Relaxed structures from a DFT study of HCN adsorbed on Sc/Si-terminated ScSi(010) (axes c < a < b)

They can include metastable forms and reference structures, such as a clean host or a free molecule. Learned potentials proposed many of the starting structures, and made any amorphous part.

A slab (CHNSc32Si32), relaxed in rev-vdW-DF2 with the first 32 atoms held:
67
Lattice="10.8048 0 0 -0.896 10.7675 0 0 0 25" pbc="T T F"
Sc 0.619 0.673 6
Sc 6.022 0.673 6
Sc 3.096 3.365 6
Sc 8.499 3.365 6
Sc 0.171 6.057 6
Sc 5.574 6.057 6
Sc 2.648 8.749 6
Sc 8.051 8.749 6
Si 3.321 0.673 6.562
Si 8.723 0.673 6.562
Si 0.395 3.365 6.562
Si 5.798 3.365 6.562
Si 2.873 6.057 6.562
Si 8.275 6.057 6.562
Si -0.053 8.749 6.562
Si 5.35 8.749 6.562
Si 4.559 2.019 8.182
Si 9.961 2.019 8.182
Si 1.634 4.711 8.182
Si 7.036 4.711 8.182
Si 4.111 7.403 8.182
Si 9.514 7.403 8.182
Si 1.186 10.095 8.182
Si 6.588 10.095 8.182
Sc 1.858 2.019 8.744
Sc 7.26 2.019 8.744
Sc 4.335 4.711 8.744
Sc 9.738 4.711 8.744
Sc 1.41 7.403 8.744
Sc 6.812 7.403 8.744
Sc 3.887 10.095 8.744
Sc 9.289 10.095 8.744
Sc 4.606 2.028 10.939
Sc 7.044 4.688 10.947
Sc 1.633 4.76 10.943
Sc 9.498 7.363 10.934
Sc 6.567 10.094 10.944
Sc 9.975 2.002 10.953
Sc 4.077 7.422 10.951
Sc 1.2 10.101 10.959
Si 1.919 2.103 11.414
Si 9.263 10.05 11.417
Si 7.286 1.997 11.535
Si 4.338 4.729 11.485
Si 9.748 4.694 11.524
Si 1.381 7.423 11.542
Si 6.785 7.391 11.466
Si 3.887 10.11 11.528
Si 0.693 0.679 12.88
Si 3.118 3.394 13.133
Si 7.981 8.709 13.086
Si 6.068 0.674 13.21
Si 8.493 3.355 13.162
Si 0.16 6.056 13.195
Si 5.563 6.064 13.161
Si 2.623 8.764 13.204
Sc 3.325 0.71 13.594
Sc 0.372 3.213 13.632
Sc 5.796 3.384 13.587
Sc 2.873 6.056 13.599
Sc 8.258 6.059 13.582
Sc 5.334 8.745 13.595
Sc 8.976 0.666 13.741
Sc -0.169 8.884 13.673
N -0.739 10.645 14.581
C 0.343 1.273 14.743
H 0.765 1.632 15.717

A slab (CHNSc32Si32), relaxed in rev-vdW-DF2 with the first 32 atoms held:
67
Lattice="10.8048 0 0 -0.896 10.7675 0 0 0 25" pbc="T T F"
Sc 0.619 0.673 6
Sc 6.022 0.673 6
Sc 3.096 3.365 6
Sc 8.499 3.365 6
Sc 0.171 6.057 6
Sc 5.574 6.057 6
Sc 2.648 8.749 6
Sc 8.051 8.749 6
Si 3.321 0.673 6.562
Si 8.723 0.673 6.562
Si 0.395 3.365 6.562
Si 5.798 3.365 6.562
Si 2.873 6.057 6.562
Si 8.275 6.057 6.562
Si -0.053 8.749 6.562
Si 5.35 8.749 6.562
Si 4.559 2.019 8.182
Si 9.961 2.019 8.182
Si 1.634 4.711 8.182
Si 7.036 4.711 8.182
Si 4.111 7.403 8.182
Si 9.514 7.403 8.182
Si 1.186 10.095 8.182
Si 6.588 10.095 8.182
Sc 1.858 2.019 8.744
Sc 7.26 2.019 8.744
Sc 4.335 4.711 8.744
Sc 9.738 4.711 8.744
Sc 1.41 7.403 8.744
Sc 6.812 7.403 8.744
Sc 3.887 10.095 8.744
Sc 9.289 10.095 8.744
Sc 4.558 2.02 10.936
Sc 9.959 2.016 10.941
Sc 7.021 4.722 10.922
Sc 4.112 7.403 10.939
Sc 9.515 7.402 10.936
Sc 1.198 10.081 10.922
Sc 1.625 4.701 10.953
Sc 6.597 10.104 10.956
Si 1.861 2.017 11.493
Si 7.253 2.019 11.494
Si 4.316 4.709 11.506
Si 9.736 4.713 11.493
Si 1.41 7.383 11.506
Si 6.814 7.422 11.506
Si 3.906 10.098 11.506
Si 9.29 10.087 11.494
Si 0.682 0.618 13.054
Si 8.439 3.423 13.054
Si 6.058 0.683 13.164
Si 3.056 3.354 13.171
Si 0.164 6.015 13.171
Si 5.561 6.07 13.161
Si 2.663 8.737 13.161
Si 8.057 8.786 13.165
Sc 3.343 0.66 13.574
Sc 5.773 3.378 13.577
Sc 2.863 6.046 13.598
Sc 8.26 6.077 13.574
Sc -0.037 8.725 13.577
Sc 5.361 8.761 13.604
Sc 0.243 3.199 13.809
Sc 8.887 0.852 13.889
N 10.074 2.141 15.34
C 9.348 1.35 16
H 9.343 1.344 17.109

A slab (CHNSc32Si32), relaxed in rev-vdW-DF2 with the first 32 atoms held:
67
Lattice="10.8048 0 0 -0.896 10.7675 0 0 0 25" pbc="T T F"
Sc 0.619 0.673 6
Sc 6.022 0.673 6
Sc 3.096 3.365 6
Sc 8.499 3.365 6
Sc 0.171 6.057 6
Sc 5.574 6.057 6
Sc 2.648 8.749 6
Sc 8.051 8.749 6
Si 3.321 0.673 6.562
Si 8.723 0.673 6.562
Si 0.395 3.365 6.562
Si 5.798 3.365 6.562
Si 2.873 6.057 6.562
Si 8.275 6.057 6.562
Si -0.053 8.749 6.562
Si 5.35 8.749 6.562
Si 4.559 2.019 8.182
Si 9.961 2.019 8.182
Si 1.634 4.711 8.182
Si 7.036 4.711 8.182
Si 4.111 7.403 8.182
Si 9.514 7.403 8.182
Si 1.186 10.095 8.182
Si 6.588 10.095 8.182
Sc 1.858 2.019 8.744
Sc 7.26 2.019 8.744
Sc 4.335 4.711 8.744
Sc 9.738 4.711 8.744
Sc 1.41 7.403 8.744
Sc 6.812 7.403 8.744
Sc 3.887 10.095 8.744
Sc 9.289 10.095 8.744
Sc 4.577 2.03 10.931
Sc 10.003 2.018 10.94
Sc 1.638 4.67 10.94
Sc 7.034 4.75 10.938
Sc 4.093 7.398 10.939
Sc 9.474 7.401 10.938
Sc 1.176 10.076 10.931
Sc 6.591 10.113 10.939
Si 7.29 2.053 11.441
Si 1.378 7.37 11.442
Si 1.892 1.988 11.536
Si 4.336 4.712 11.515
Si 9.739 4.71 11.487
Si 6.778 7.434 11.544
Si 3.883 10.099 11.499
Si 9.288 10.093 11.515
Si 6.1 0.766 13.049
Si 2.562 8.663 13.05
Si 8.509 3.371 13.144
Si 0.166 6.045 13.143
Si 0.666 0.655 13.185
Si 3.118 3.32 13.186
Si 5.557 6.094 13.184
Si 8.013 8.762 13.184
Sc 8.743 0.69 13.578
Sc 0.391 3.368 13.583
Sc 5.82 3.386 13.574
Sc 2.856 6.035 13.577
Sc 8.285 6.048 13.582
Sc -0.072 8.725 13.574
Sc 3.482 0.523 13.767
Sc 5.186 8.899 13.827
N 3.749 10.222 15.193
C 4.523 9.511 15.879
H 4.519 9.515 16.987

A slab (CHNSc32Si32), relaxed in rev-vdW-DF2 with the first 32 atoms held:
67
Lattice="10.8048 0 0 -0.896 10.7675 0 0 0 25" pbc="T T F"
Sc 0.619 0.673 6
Sc 6.022 0.673 6
Sc 3.096 3.365 6
Sc 8.499 3.365 6
Sc 0.171 6.057 6
Sc 5.574 6.057 6
Sc 2.648 8.749 6
Sc 8.051 8.749 6
Si 3.321 0.673 6.562
Si 8.723 0.673 6.562
Si 0.395 3.365 6.562
Si 5.798 3.365 6.562
Si 2.873 6.057 6.562
Si 8.275 6.057 6.562
Si -0.053 8.749 6.562
Si 5.35 8.749 6.562
Si 4.559 2.019 8.182
Si 9.961 2.019 8.182
Si 1.634 4.711 8.182
Si 7.036 4.711 8.182
Si 4.111 7.403 8.182
Si 9.514 7.403 8.182
Si 1.186 10.095 8.182
Si 6.588 10.095 8.182
Sc 1.858 2.019 8.744
Sc 7.26 2.019 8.744
Sc 4.335 4.711 8.744
Sc 9.738 4.711 8.744
Sc 1.41 7.403 8.744
Sc 6.812 7.403 8.744
Sc 3.887 10.095 8.744
Sc 9.289 10.095 8.744
Sc 4.607 2.023 10.949
Sc 9.937 2.049 10.896
Sc 1.194 10.077 10.931
Sc 6.542 10.089 10.939
Sc 7.064 4.695 10.955
Sc 1.64 4.758 10.954
Sc 4.104 7.416 10.952
Sc 9.534 7.377 10.962
Si 1.937 2.112 11.434
Si 9.218 10.051 11.389
Si 7.277 2.005 11.534
Si 4.351 4.717 11.496
Si 9.768 4.711 11.544
Si 6.82 7.394 11.489
Si 3.876 10.109 11.537
Si 1.398 7.418 11.552
Si 0.592 0.702 12.699
Si 8.044 8.722 13.129
Si 6.036 0.672 13.205
Si 3.122 3.386 13.16
Si 8.525 3.35 13.184
Si 0.183 6.071 13.238
Si 5.589 6.056 13.169
Si 2.653 8.746 13.173
Sc 8.908 0.638 13.65
Sc 5.805 3.371 13.598
Sc 2.899 6.053 13.6
Sc 8.284 6.057 13.602
Sc 5.365 8.746 13.591
Sc 3.191 0.655 13.685
Sc 0.425 3.224 13.653
Sc -0.053 9.035 13.723
N 0.045 0.49 14.464
C 1.348 0.431 14.994
H 1.339 0.371 16.108

A slab (CHNSc32Si32), relaxed in rev-vdW-DF2 with the first 32 atoms held:
67
Lattice="10.8048 0 0 -0.896 10.7675 0 0 0 25" pbc="T T F"
Sc 0.619 0.673 6
Sc 6.022 0.673 6
Sc 3.096 3.365 6
Sc 8.499 3.365 6
Sc 0.171 6.057 6
Sc 5.574 6.057 6
Sc 2.648 8.749 6
Sc 8.051 8.749 6
Si 3.321 0.673 6.562
Si 8.723 0.673 6.562
Si 0.395 3.365 6.562
Si 5.798 3.365 6.562
Si 2.873 6.057 6.562
Si 8.275 6.057 6.562
Si -0.053 8.749 6.562
Si 5.35 8.749 6.562
Si 4.559 2.019 8.182
Si 9.961 2.019 8.182
Si 1.634 4.711 8.182
Si 7.036 4.711 8.182
Si 4.111 7.403 8.182
Si 9.514 7.403 8.182
Si 1.186 10.095 8.182
Si 6.588 10.095 8.182
Sc 1.858 2.019 8.744
Sc 7.26 2.019 8.744
Sc 4.335 4.711 8.744
Sc 9.738 4.711 8.744
Sc 1.41 7.403 8.744
Sc 6.812 7.403 8.744
Sc 3.887 10.095 8.744
Sc 9.289 10.095 8.744
Sc 4.55 2.027 10.948
Sc 9.922 2.004 10.93
Sc 1.616 4.728 10.923
Sc 4.123 7.443 10.931
Sc 6.589 10.094 10.936
Sc 7.06 4.709 10.959
Sc 9.532 7.386 10.952
Sc 1.19 10.071 10.959
Si 1.792 1.966 11.423
Si 4.382 4.781 11.423
Si 7.249 2.028 11.517
Si 9.738 4.693 11.529
Si 1.428 7.404 11.529
Si 6.828 7.398 11.501
Si 3.877 10.105 11.517
Si 9.296 10.081 11.501
Si 3.034 3.423 12.785
Si 6.059 0.638 13.084
Si 0.628 0.652 13.161
Si 8.47 3.353 13.194
Si 0.186 6.044 13.204
Si 5.596 6.05 13.16
Si 8.067 8.734 13.17
Si 2.659 8.779 13.194
Sc 8.736 0.649 13.586
Sc 0.417 3.331 13.58
Sc 2.909 6.038 13.58
Sc 8.283 6.05 13.607
Sc -0.045 8.742 13.607
Sc 5.375 8.738 13.586
Sc 3.4 0.927 13.801
Sc 5.552 3.265 13.8
C 3.24 3.235 14.653
N 4.201 2.349 15.1
H 2.615 3.812 15.388
